Relaxed structures: F-43m AlSb(110) on R-3c LaAlO3(11-20)

3 cells of AlSb(110) on 2 of LaAlO3(11-20), with [1-1-2] along [2-201]; the film is strained by +0.2% and −0.1% in the plane and +0.1% along its normal. The learned potential PET-MAD placed the film on the substrate, for up to three pairs of terminations. DFT then relaxed up to 6 Å on each side of the interface, with the rest of the substrate held and the rest of the film rigid, and the same atoms of each slab alone.

The interface (61 Al, 28 La, 84 O and 33 Sb atoms), relaxed in r2SCAN+rVV10:
206
Lattice="-0.0204 7.5582 0 -10.6788 0 0 0 0 56" pbc="T T F"
O -7.018 0.018 7.083
O -1.679 0.018 7.083
O -9.016 3.761 7.079
O -3.677 3.761 7.079
La -8.016 1.891 8.048
La -2.677 1.891 8.048
O -10.692 5.671 7.987
La -8.026 5.672 8.006
O -5.353 5.671 7.987
La -2.687 5.672 8.006
O -5.345 1.888 8.111
O -0.005 1.888 8.111
Al -10.479 3.797 8.173
Al -5.139 3.797 8.173
Al -5.572 7.542 8.174
Al -0.233 7.542 8.174
O -6.788 3.825 9.183
O -1.448 3.825 9.183
O -9.264 7.513 9.192
O -3.925 7.513 9.192
O -9.502 3.83 9.682
O -4.162 3.83 9.682
O -6.55 7.504 9.683
O -1.21 7.504 9.683
O -8.012 1.89 10.667
O -2.673 1.89 10.667
Al -8.012 0.007 10.77
Al -2.673 0.007 10.77
La -5.344 1.89 10.774
La -0.005 1.89 10.774
Al -8.017 3.771 10.769
Al -2.678 3.771 10.769
La -5.354 5.671 10.794
La -0.015 5.671 10.794
O -8.025 5.668 10.861
O -2.686 5.668 10.861
O -9.459 0.08 11.986
O -4.12 0.08 11.986
O -6.569 3.7 11.984
O -1.229 3.7 11.984
O -6.806 0.086 12.252
O -1.466 0.086 12.252
O -9.224 3.691 12.252
O -3.884 3.691 12.252
O -5.355 5.669 13.297
O -0.015 5.669 13.297
Al -5.339 0 13.447
Al 0 0 13.447
La -8.014 1.89 13.447
La -2.675 1.89 13.447
Al -5.35 3.779 13.447
Al -0.01 3.779 13.447
La -8.024 5.669 13.447
La -2.685 5.669 13.447
O -5.345 1.89 13.598
O -0.005 1.89 13.598
O -6.76 3.885 14.71
O -1.42 3.885 14.71
O -9.289 7.452 14.71
O -3.95 7.452 14.71
O -9.43 3.885 14.86
O -4.09 3.885 14.86
O -6.619 7.452 14.86
O -1.28 7.452 14.86
O -8.014 1.89 15.972
O -2.675 1.89 15.972
Al -8.009 0 16.122
Al -2.67 0 16.122
La -5.345 1.89 16.122
La -0.005 1.89 16.122
Al -8.019 3.779 16.122
Al -2.68 3.779 16.122
La -5.355 5.669 16.122
La -0.015 5.669 16.122
O -8.024 5.669 16.273
O -2.685 5.669 16.273
O -9.419 0.106 17.384
O -4.08 0.106 17.384
O -6.609 3.673 17.384
O -1.27 3.673 17.384
O -6.75 0.106 17.535
O -1.41 0.106 17.535
O -9.279 3.673 17.535
O -3.939 3.673 17.535
O -5.355 5.669 18.647
O -0.015 5.669 18.647
Al -5.339 0 18.797
Al 0 0 18.797
La -8.014 1.89 18.797
La -2.675 1.89 18.797
Al -5.35 3.779 18.797
Al -0.01 3.779 18.797
La -8.024 5.669 18.797
La -2.685 5.669 18.797
O -5.345 1.89 18.948
O -0.005 1.89 18.948
O -6.796 3.859 20.046
O -1.456 3.862 20.006
O -9.236 7.477 20.019
O -3.895 7.485 19.974
O -4.123 3.842 20.25
O -9.463 3.857 20.281
O -6.58 7.489 20.278
O -1.238 7.483 20.25
O -8.02 1.893 21.431
O -2.653 1.891 21.391
Al -2.712 7.538 21.438
La -10.674 1.881 21.467
La -5.364 1.909 21.459
Al -8.024 3.798 21.513
Al -2.664 3.802 21.462
La -5.342 5.689 21.481
O -2.703 5.672 21.512
La -0.031 5.657 21.487
Al -8.028 7.543 21.503
O -8.015 5.667 21.61
O -4.203 0.09 22.528
O -1.188 3.751 22.606
O -9.469 7.55 22.643
O -6.627 3.756 22.728
O -3.883 3.768 22.989
O -1.479 7.53 22.976
O -6.845 0.052 23.095
O -9.204 3.747 23.111
Al -5.413 3.822 24.042
O -5.282 5.705 23.98
Al -10.591 7.542 24.022
Al -5.196 0.048 24.147
La -2.71 1.828 24.058
O -0.042 1.821 24.066
O -5.341 1.964 24.117
Al -0.135 3.709 24.123
O -0.066 5.643 24.123
La -8.013 5.684 24.249
La -2.679 5.69 24.206
La -7.923 1.921 24.285
O -3.615 0.066 25.038
O -1.647 3.59 25.216
O -9.339 7.498 25.325
O -6.484 4.022 25.506
Sb -6.447 0.008 26.853
Sb -9.651 3.066 26.948
Al -9.074 0.389 27.039
Al -1.596 3.409 27.017
Al -5.859 4.902 26.96
Sb -3.231 5.365 27.326
Sb -2.779 1.639 28.863
Al -5.453 1.372 28.996
Sb -10.09 6.595 29.104
Al -2.09 6.684 29.247
Sb -6.458 3.848 29.263
Al -9.063 4.123 29.267
Sb -6.387 0.224 31.235
Al -2.038 2.764 31.208
Al -9.082 0.283 31.264
Sb -10.052 2.776 31.314
Al -5.504 5.275 31.295
Sb -2.863 5.3 31.346
Al -5.532 1.527 33.452
Sb -2.862 1.527 33.452
Al -9.098 4.047 33.452
Sb -6.429 4.047 33.452
Sb -9.995 6.566 33.452
Al -1.986 6.566 33.452
Al -9.088 0.268 35.633
Sb -6.419 0.268 35.633
Sb -9.985 2.787 35.633
Al -1.976 2.787 35.633
Al -5.542 5.306 35.633
Sb -2.873 5.306 35.633
Al -5.532 1.527 37.815
Sb -2.862 1.527 37.815
Al -9.098 4.047 37.815
Sb -6.429 4.047 37.815
Sb -9.995 6.566 37.815
Al -1.986 6.566 37.815
Al -9.088 0.268 39.996
Sb -6.419 0.268 39.996
Sb -9.985 2.787 39.996
Al -1.976 2.787 39.996
Al -5.542 5.306 39.996
Sb -2.873 5.306 39.996
Al -5.532 1.527 42.178
Sb -2.862 1.527 42.178
Al -9.098 4.047 42.178
Sb -6.429 4.047 42.178
Sb -9.995 6.566 42.178
Al -1.986 6.566 42.178
Al -9.078 0.286 44.336
Al -1.965 2.805 44.336
Al -5.532 5.324 44.336
Sb -6.399 0.292 44.382
Sb -9.966 2.811 44.382
Sb -2.853 5.331 44.382
Sb -2.869 1.515 46.499
Sb -6.435 4.034 46.499
Sb -10.002 6.553 46.499
Al -5.545 1.51 46.634
Al -9.112 4.029 46.634
Al -1.999 6.549 46.634
Al -8.817 0.672 48.159
Al -1.704 3.192 48.159
Al -5.271 5.711 48.159
Sb -6.311 0.434 48.96
Sb -9.877 2.953 48.96
Sb -2.764 5.473 48.96

The strained slab of F-43m AlSb(110) alone (33 Al and 33 Sb atoms), relaxed in r2SCAN+rVV10:
66
Lattice="-0.0204 7.5582 0 -10.6788 0 0 0 0 35.84" pbc="T T F"
Sb -6.302 0.46 6.776
Sb -9.869 2.98 6.776
Sb -2.756 5.5 6.776
Al -8.809 0.699 7.576
Al -1.697 3.218 7.575
Al -5.263 5.737 7.575
Al -5.538 1.534 9.103
Al -9.105 4.054 9.103
Al -1.991 6.573 9.104
Sb -2.861 1.539 9.236
Sb -6.428 4.059 9.236
Sb -9.993 6.579 9.236
Al -9.069 0.311 11.4
Sb -6.393 0.315 11.354
Sb -9.96 2.836 11.354
Al -1.957 2.83 11.4
Al -5.524 5.349 11.4
Sb -2.847 5.355 11.354
Al -5.525 1.552 13.556
Sb -2.855 1.552 13.556
Al -9.091 4.071 13.556
Sb -6.422 4.071 13.556
Sb -9.988 6.59 13.556
Al -1.979 6.59 13.556
Al -9.081 0.292 15.737
Sb -6.412 0.292 15.737
Sb -9.978 2.811 15.737
Al -1.969 2.811 15.737
Al -5.535 5.331 15.737
Sb -2.866 5.331 15.737
Al -5.525 1.552 17.919
Sb -2.855 1.552 17.919
Al -9.091 4.071 17.919
Sb -6.422 4.071 17.919
Sb -9.988 6.59 17.919
Al -1.979 6.59 17.919
Al -9.081 0.292 20.1
Sb -6.412 0.292 20.1
Sb -9.978 2.811 20.1
Al -1.969 2.811 20.1
Al -5.535 5.331 20.1
Sb -2.866 5.331 20.1
Al -5.525 1.552 22.282
Sb -2.855 1.552 22.282
Al -9.091 4.071 22.282
Sb -6.422 4.071 22.282
Sb -9.988 6.59 22.282
Al -1.979 6.59 22.282
Al -9.071 0.31 24.44
Al -1.958 2.829 24.44
Al -5.524 5.349 24.44
Sb -6.392 0.316 24.486
Sb -9.959 2.836 24.486
Sb -2.846 5.355 24.486
Sb -2.862 1.539 26.603
Sb -6.428 4.058 26.603
Sb -9.995 6.578 26.603
Al -5.538 1.534 26.738
Al -9.105 4.054 26.738
Al -1.992 6.573 26.738
Al -8.81 0.697 28.263
Al -1.697 3.216 28.263
Al -5.264 5.735 28.263
Sb -6.304 0.458 29.064
Sb -9.87 2.977 29.064
Sb -2.757 5.497 29.064

The interface (61 Al, 28 La, 84 O and 33 Sb atoms), relaxed in r2SCAN+rVV10:
206
Lattice="-0.0204 7.5582 0 -10.6788 0 0 0 0 56" pbc="T T F"
O -8.99 0.021 7.054
O -3.65 0.021 7.054
O -7.043 3.759 7.055
O -1.704 3.759 7.055
O -5.355 5.668 7.949
O -0.015 5.668 7.949
La -8.014 1.893 8.039
La -2.674 1.893 8.039
La -8.025 5.67 7.995
La -2.686 5.67 7.995
O -10.682 1.89 8.082
O -5.343 1.89 8.082
Al -5.569 3.799 8.143
Al -0.229 3.799 8.143
Al -10.48 7.539 8.143
Al -5.141 7.539 8.143
O -9.275 3.832 9.208
O -3.936 3.832 9.208
O -6.774 7.505 9.203
O -1.435 7.505 9.203
O -6.558 3.844 9.633
O -1.219 3.844 9.633
O -9.491 7.489 9.631
O -4.151 7.489 9.631
O -8.014 1.889 10.641
O -2.675 1.889 10.641
Al -8.024 0.007 10.758
Al -2.685 0.007 10.758
La -5.345 1.892 10.763
La -0.006 1.892 10.763
Al -8.004 3.772 10.759
Al -2.665 3.772 10.759
La -5.355 5.67 10.777
La -0.016 5.67 10.777
O -8.023 5.67 10.864
O -2.683 5.67 10.864
O -6.634 0.082 12.051
O -1.295 0.082 12.051
O -9.393 3.697 12.054
O -4.053 3.697 12.054
O -9.291 0.105 12.161
O -3.952 0.105 12.161
O -6.736 3.671 12.16
O -1.396 3.671 12.16
O -5.355 5.669 13.286
O -0.015 5.669 13.286
Al -5.339 0 13.436
Al 0 0 13.436
La -8.014 1.89 13.436
La -2.675 1.89 13.436
Al -5.35 3.779 13.436
Al -0.01 3.779 13.436
La -8.024 5.669 13.436
La -2.685 5.669 13.436
O -5.345 1.89 13.587
O -0.005 1.89 13.587
O -6.76 3.885 14.698
O -1.42 3.885 14.698
O -9.289 7.452 14.698
O -3.95 7.452 14.698
O -9.43 3.885 14.849
O -4.09 3.885 14.849
O -6.619 7.452 14.849
O -1.28 7.452 14.849
O -8.014 1.89 15.96
O -2.675 1.89 15.96
Al -8.009 0 16.111
Al -2.67 0 16.111
La -5.345 1.89 16.111
La -0.005 1.89 16.111
Al -8.019 3.779 16.111
Al -2.68 3.779 16.111
La -5.355 5.669 16.111
La -0.015 5.669 16.111
O -8.024 5.669 16.261
O -2.685 5.669 16.261
O -9.419 0.106 17.373
O -4.08 0.106 17.373
O -6.609 3.673 17.373
O -1.27 3.673 17.373
O -6.75 0.106 17.523
O -1.41 0.106 17.523
O -9.279 3.673 17.523
O -3.939 3.673 17.523
O -5.355 5.669 18.635
O -0.015 5.669 18.635
Al -5.339 0 18.786
Al 0 0 18.786
La -8.014 1.89 18.786
La -2.675 1.89 18.786
Al -5.35 3.779 18.786
Al -0.01 3.779 18.786
La -8.024 5.669 18.786
La -2.685 5.669 18.786
O -5.345 1.89 18.936
O -0.005 1.89 18.936
O -9.321 3.886 20.054
O -6.657 3.851 20.146
O -3.984 3.905 20.108
O -1.37 7.437 20.134
O -9.378 7.47 20.14
O -6.705 7.469 20.09
O -1.317 3.879 20.183
O -4.043 7.461 20.177
O -8.034 1.892 21.332
O -2.666 1.886 21.34
Al -7.98 0.001 21.448
Al -8.056 3.779 21.424
La -10.691 5.678 21.447
Al -2.659 0 21.502
La -5.354 1.863 21.467
La -0.007 1.92 21.479
Al -2.698 3.78 21.495
O -7.999 5.668 21.517
La -5.357 5.66 21.456
O -2.692 5.671 21.667
O -9.522 3.791 22.565
O -6.565 0.059 22.651
O -4.078 3.629 22.693
O -1.333 0.112 22.781
O -9.258 0.038 22.921
O -6.778 3.696 22.925
O -3.907 0.085 23.047
O -1.482 3.714 23.046
Al -0.075 0.066 24.039
Al -5.239 3.733 24.025
La -8.06 5.611 24.029
O -5.365 5.605 23.971
O -0.038 5.741 24.016
O -10.568 1.919 24.072
Al -5.499 7.522 24.128
La -8.014 1.914 24.212
O -5.428 1.872 24.235
Al -10.532 3.802 24.154
La -2.605 5.687 24.223
La -2.674 1.9 24.294
O -8.952 3.887 25.056
O -7.008 7.324 25.226
O -3.989 3.766 25.333
O -1.105 0.21 25.534
Sb -1.103 3.805 26.84
Sb -4.304 6.878 26.921
Al -0.465 1.131 26.951
Al -3.727 4.212 27.04
Al -6.938 7.177 27.025
Sb -8.516 1.61 27.322
Sb -8.114 5.434 28.874
Al -0.112 5.176 28.989
Sb -4.716 2.852 29.104
Al -3.691 0.38 29.246
Sb -1.087 0.098 29.258
Al -7.394 2.925 29.251
Sb -1.039 4.029 31.232
Al -7.367 6.569 31.209
Sb -8.175 1.545 31.348
Al -0.138 1.521 31.294
Al -3.732 4.093 31.265
Sb -4.699 6.589 31.3
Al -3.73 0.294 33.45
Sb -1.061 0.294 33.45
Al -7.297 2.814 33.45
Sb -4.627 2.814 33.45
Sb -8.194 5.333 33.45
Al -0.184 5.333 33.45
Sb -8.183 1.554 35.632
Al -0.174 1.554 35.632
Al -3.741 4.074 35.632
Sb -1.071 4.074 35.632
Al -7.307 6.593 35.632
Sb -4.637 6.593 35.632
Al -3.73 0.294 37.814
Sb -1.061 0.294 37.814
Al -7.297 2.814 37.814
Sb -4.627 2.814 37.814
Sb -8.194 5.333 37.814
Al -0.184 5.333 37.814
Sb -8.183 1.554 39.995
Al -0.174 1.554 39.995
Al -3.741 4.074 39.995
Sb -1.071 4.074 39.995
Al -7.307 6.593 39.995
Sb -4.637 6.593 39.995
Al -3.73 0.294 42.177
Sb -1.061 0.294 42.177
Al -7.297 2.814 42.177
Sb -4.627 2.814 42.177
Sb -8.194 5.333 42.177
Al -0.184 5.333 42.177
Al -0.164 1.572 44.334
Al -3.73 4.092 44.334
Al -7.296 6.611 44.334
Sb -8.164 1.579 44.381
Sb -1.052 4.098 44.381
Sb -4.618 6.617 44.381
Sb -1.067 0.282 46.498
Sb -4.634 2.801 46.498
Sb -8.2 5.321 46.498
Al -3.744 0.277 46.633
Al -7.31 2.797 46.633
Al -0.198 5.316 46.633
Al -10.581 1.959 48.158
Al -3.469 4.478 48.158
Al -7.035 6.998 48.158
Sb -8.075 1.72 48.959
Sb -0.963 4.24 48.959
Sb -4.529 6.759 48.959

The interface (61 Al, 28 La, 84 O and 33 Sb atoms), relaxed in r2SCAN+rVV10:
206
Lattice="-0.0204 7.5582 0 -10.6788 0 0 0 0 56" pbc="T T F"
O -9.022 0.021 7.081
O -3.682 0.021 7.081
O -9.048 3.772 7.125
O -3.709 3.772 7.125
O -5.52 5.679 7.928
O -0.18 5.679 7.928
La -8.083 5.682 8.049
La -2.744 5.682 8.049
La -8.076 1.896 8.068
O -5.452 1.883 8.095
La -2.736 1.896 8.068
O -0.112 1.883 8.095
Al -10.54 3.81 8.195
Al -5.201 3.81 8.195
Al -10.53 7.535 8.172
Al -5.19 7.535 8.172
O -6.767 3.824 9.277
O -1.428 3.824 9.277
O -6.718 7.517 9.356
O -1.378 7.517 9.356
O -9.435 7.45 9.598
O -4.096 7.45 9.598
O -9.489 3.871 9.666
O -4.15 3.871 9.666
O -8.032 1.891 10.668
O -2.693 1.891 10.668
Al -8.014 0.006 10.793
Al -2.675 0.006 10.793
La -5.359 1.877 10.796
La -0.02 1.877 10.796
Al -8.011 3.773 10.792
Al -2.672 3.773 10.792
La -5.397 5.689 10.82
La -0.058 5.689 10.82
O -7.969 5.666 10.911
O -2.629 5.666 10.911
O -6.587 3.672 12.035
O -1.248 3.672 12.035
O -9.346 0.093 12.146
O -6.683 0.099 12.14
O -4.007 0.093 12.146
O -1.344 0.099 12.14
O -9.243 3.693 12.255
O -3.903 3.693 12.255
O -5.355 5.669 13.32
O -0.015 5.669 13.32
Al -5.339 0 13.47
Al 0 0 13.47
La -8.014 1.89 13.47
La -2.675 1.89 13.47
Al -5.35 3.779 13.47
Al -0.01 3.779 13.47
La -8.024 5.669 13.47
La -2.685 5.669 13.47
O -5.345 1.89 13.62
O -0.005 1.89 13.62
O -6.76 3.885 14.732
O -1.42 3.885 14.732
O -9.289 7.452 14.732
O -3.95 7.452 14.732
O -9.43 3.885 14.883
O -4.09 3.885 14.883
O -6.619 7.452 14.883
O -1.28 7.452 14.883
O -8.014 1.89 15.994
O -2.675 1.89 15.994
Al -8.009 0 16.145
Al -2.67 0 16.145
La -5.345 1.89 16.145
La -0.005 1.89 16.145
Al -8.019 3.779 16.145
Al -2.68 3.779 16.145
La -5.355 5.669 16.145
La -0.015 5.669 16.145
O -8.024 5.669 16.295
O -2.685 5.669 16.295
O -9.419 0.106 17.407
O -4.08 0.106 17.407
O -6.609 3.673 17.407
O -1.27 3.673 17.407
O -6.75 0.106 17.558
O -1.41 0.106 17.558
O -9.279 3.673 17.558
O -3.939 3.673 17.558
O -5.355 5.669 18.669
O -0.015 5.669 18.669
Al -5.339 0 18.82
Al 0 0 18.82
La -8.014 1.89 18.82
La -2.675 1.89 18.82
Al -5.35 3.779 18.82
Al -0.01 3.779 18.82
La -8.024 5.669 18.82
La -2.685 5.669 18.82
O -5.345 1.89 18.97
O -0.005 1.89 18.97
O -9.359 3.885 20.146
O -3.929 7.441 20.055
O -9.275 7.464 20.066
O -1.357 3.85 20.165
O -6.698 3.873 20.155
O -4.045 3.9 20.201
O -1.276 7.482 20.236
O -6.595 7.466 20.261
O -7.978 1.886 21.372
O -2.723 1.894 21.37
Al -8.008 0.002 21.473
La -5.338 1.895 21.515
La -0.063 1.913 21.497
Al -8.032 3.787 21.488
Al -2.695 3.787 21.545
La -5.342 5.649 21.502
La -0.03 5.656 21.456
Al -2.693 7.547 21.5
O -8.011 5.679 21.611
O -2.615 5.665 21.637
O -9.419 0.085 22.73
O -9.409 3.699 22.706
O -4.142 7.539 22.665
O -4.03 3.791 22.84
O -1.459 0.145 22.934
O -6.788 0.055 23.003
O -1.423 3.642 22.97
O -6.752 3.712 22.961
O -0.085 5.645 23.873
Al -5.244 0.004 24.064
Al -0.011 0.018 24.087
La -8.124 1.879 24.132
O -5.39 1.851 24.129
Al -5.266 3.735 24.122
Al -10.572 3.801 24.111
La -8.082 5.784 24.122
O -10.659 1.944 24.2
O -5.536 5.657 24.183
La -2.629 5.662 24.307
La -2.556 1.864 24.412
O -8.962 3.942 25.2
O -3.887 7.456 25.245
O -9.473 7.376 25.447
O -4.136 3.646 25.566
Al -0.325 7.222 26.547
Sb -0.813 4.505 26.916
Al -4.649 2.757 27.043
Al -8.899 3.924 27.001
Sb -7.153 1.926 27.144
Sb -3.478 0.263 27.287
Sb -7.584 5.777 28.802
Sb -0.22 0.873 28.997
Al -4.911 6.188 28.999
Al -8.249 0.775 29.227
Al -1.28 3.354 29.211
Sb -3.886 3.728 29.326
Al -8.272 4.704 31.184
Al -1.191 7.21 31.193
Sb -3.892 7.305 31.221
Sb -7.429 2.171 31.302
Al -4.804 2.231 31.295
Sb -0.262 4.698 31.257
Al -8.306 0.928 33.419
Sb -0.297 0.928 33.419
Sb -3.863 3.447 33.419
Al -1.193 3.447 33.419
Sb -7.43 5.967 33.419
Al -4.76 5.967 33.419
Sb -7.419 2.188 35.601
Al -4.75 2.188 35.601
Al -8.316 4.707 35.601
Sb -0.307 4.707 35.601
Sb -3.873 7.227 35.601
Al -1.204 7.227 35.601
Al -8.306 0.928 37.782
Sb -0.297 0.928 37.782
Sb -3.863 3.447 37.782
Al -1.193 3.447 37.782
Sb -7.43 5.967 37.782
Al -4.76 5.967 37.782
Sb -7.419 2.188 39.964
Al -4.75 2.188 39.964
Al -8.316 4.707 39.964
Sb -0.307 4.707 39.964
Sb -3.873 7.227 39.964
Al -1.204 7.227 39.964
Al -8.306 0.928 42.145
Sb -0.297 0.928 42.145
Sb -3.863 3.447 42.145
Al -1.193 3.447 42.145
Sb -7.43 5.967 42.145
Al -4.76 5.967 42.145
Sb -7.439 2.163 44.349
Al -4.76 2.17 44.303
Al -8.327 4.689 44.303
Sb -0.326 4.683 44.349
Sb -3.892 7.202 44.349
Al -1.214 7.209 44.303
Sb -0.29 0.941 46.466
Sb -3.857 3.46 46.466
Sb -7.423 5.979 46.466
Al -8.293 0.945 46.601
Al -1.18 3.465 46.601
Al -4.747 5.984 46.601
Al -5.021 1.783 48.126
Al -8.588 4.303 48.126
Al -1.475 6.822 48.126
Sb -7.527 2.022 48.928
Sb -0.415 4.541 48.928
Sb -3.981 7.06 48.928
